Relaxed point defects in NiSnSi2O6 (C2/c)

Each is one defect in a periodic cell, named by the atoms that it adds and removes. Nearby atoms may have rearranged, and its site needn't be the most stable one. Unless it was free, the lattice is the bulk crystal's, which may come from another functional.

One Sn vacancy (Ni12O72Si24Sn11, net moment 2 μB), relaxed in r2SCAN+U:
119
Lattice="1.4868 -9.0935 -5.1349 -5.4863 -9.0935 -15.4528 12.9201 -9.0935 -10.2218" pbc="T T T"
Si 5.685 -23.532 -27.05
Sn 7.823 -20.656 -26.944
O 9.037 -22.862 -25.665
O 5.803 -22.506 -25.737
O 3.369 -21.921 -24.923
O 8.493 -20.521 -24.843
Si 4.945 -21.933 -24.46
Ni 7.063 -18.914 -24.391
Si 9.166 -21.923 -24.326
O 5.616 -20.539 -23.92
O 5.788 -17.459 -23.794
O 3.344 -18.028 -23.034
O 7.601 -19.111 -22.384
O 2.805 -20.436 -22.151
Si -0.751 -19.013 -21.971
Ni 6.377 -17.118 -21.954
O 7.94 -15.947 -22.021
Si 9.199 -19.046 -21.94
Sn 6.301 -20.644 -21.84
Sn 1.345 -16.178 -21.842
Si 3.436 -19.022 -21.728
O 9.828 -20.46 -21.525
O 4.776 -15.876 -21.486
O 5.035 -19.093 -21.286
O -0.669 -18.018 -20.666
O 9.257 -18.086 -20.61
O 2.645 -18.336 -20.469
O -3.111 -17.449 -19.897
O 6.822 -17.409 -19.855
O 2.117 -15.929 -19.562
Si -1.577 -17.36 -19.437
Si 8.418 -17.348 -19.41
Ni 5.546 -19.043 -19.267
Sn 5.605 -15.662 -19.282
Ni 0.59 -14.525 -19.275
Si 2.727 -17.355 -19.137
O -0.869 -15.975 -18.983
O 9.027 -15.921 -19.013
O 4.32 -17.387 -18.704
O -0.702 -12.883 -18.737
O 8.517 -18.332 -18.078
O 3.575 -13.814 -18.009
O -3.181 -13.465 -17.957
O 6.837 -13.417 -17.906
O 11.845 -18.082 -17.85
O 1.114 -14.443 -17.257
O 6.363 -15.874 -16.998
Si 2.693 -14.478 -16.792
Sn -0.236 -16.191 -16.745
Si -3.012 -14.477 -16.661
Ni -0.156 -12.783 -16.716
Ni 9.84 -12.748 -16.661
Sn 9.911 -16.162 -16.632
Si 6.977 -14.447 -16.599
O 3.313 -15.898 -16.383
O -1.601 -11.329 -16.408
O -1.417 -14.375 -16.2
O 8.556 -14.407 -16.13
O 2.818 -13.445 -15.501
O 6.092 -13.779 -15.39
O 0.378 -12.853 -14.691
O 10.403 -12.866 -14.595
O 5.512 -11.44 -14.575
O 10.533 -15.969 -14.385
Ni -0.886 -14.519 -14.153
Si 1.966 -12.8 -14.244
Sn -0.866 -11.08 -14.151
Ni 9.073 -14.516 -14.096
Si 11.994 -12.894 -14.141
Sn 9.119 -11.089 -14.104
Si 6.201 -12.835 -14.049
O 2.564 -11.361 -13.856
O -2.178 -12.822 -13.644
O 7.782 -12.824 -13.593
O -2.936 -9.276 -12.975
O 2.075 -13.742 -12.898
O 12.08 -13.808 -12.786
O 5.376 -13.45 -12.781
O 0.409 -8.914 -12.753
O 9.589 -14.395 -12.06
O 4.613 -9.856 -12.132
O 9.782 -11.359 -11.809
O -0.108 -11.312 -11.814
Si 6.202 -9.879 -11.688
Ni 3.35 -8.192 -11.551
Ni 8.298 -12.744 -11.53
Sn 3.352 -11.634 -11.538
Si 0.503 -9.882 -11.416
Si 10.412 -9.945 -11.384
O 6.805 -11.314 -11.285
O 2.093 -9.867 -10.97
O 12.005 -10.016 -10.937
O 6.296 -8.912 -10.351
O -0.314 -9.231 -10.158
O 9.611 -9.275 -10.133
O 3.863 -8.291 -9.54
O 4.11 -11.396 -9.29
O -0.861 -6.832 -9.233
Si 5.455 -8.252 -9.109
Sn 7.512 -11.094 -8.951
Ni 2.631 -9.954 -8.969
Sn 2.578 -6.554 -8.946
Si 9.741 -8.27 -8.803
Si -0.232 -8.245 -8.825
O 6.06 -6.824 -8.69
O 1.361 -8.307 -8.376
O 5.528 -9.237 -7.778
O 3.143 -10.011 -6.965
O -1.85 -5.243 -6.965
O 3.379 -6.764 -6.725
Si -0.247 -5.345 -6.521
Ni 1.783 -7.999 -6.278
O 0.222 -6.824 -6.259
Si 3.976 -5.332 -6.298
O 5.566 -5.3 -5.851
O -0.082 -4.395 -5.171
O 3.113 -4.694 -5.08
Si 3.187 -3.757 -3.735
O -0.286 -2.372 -3.393
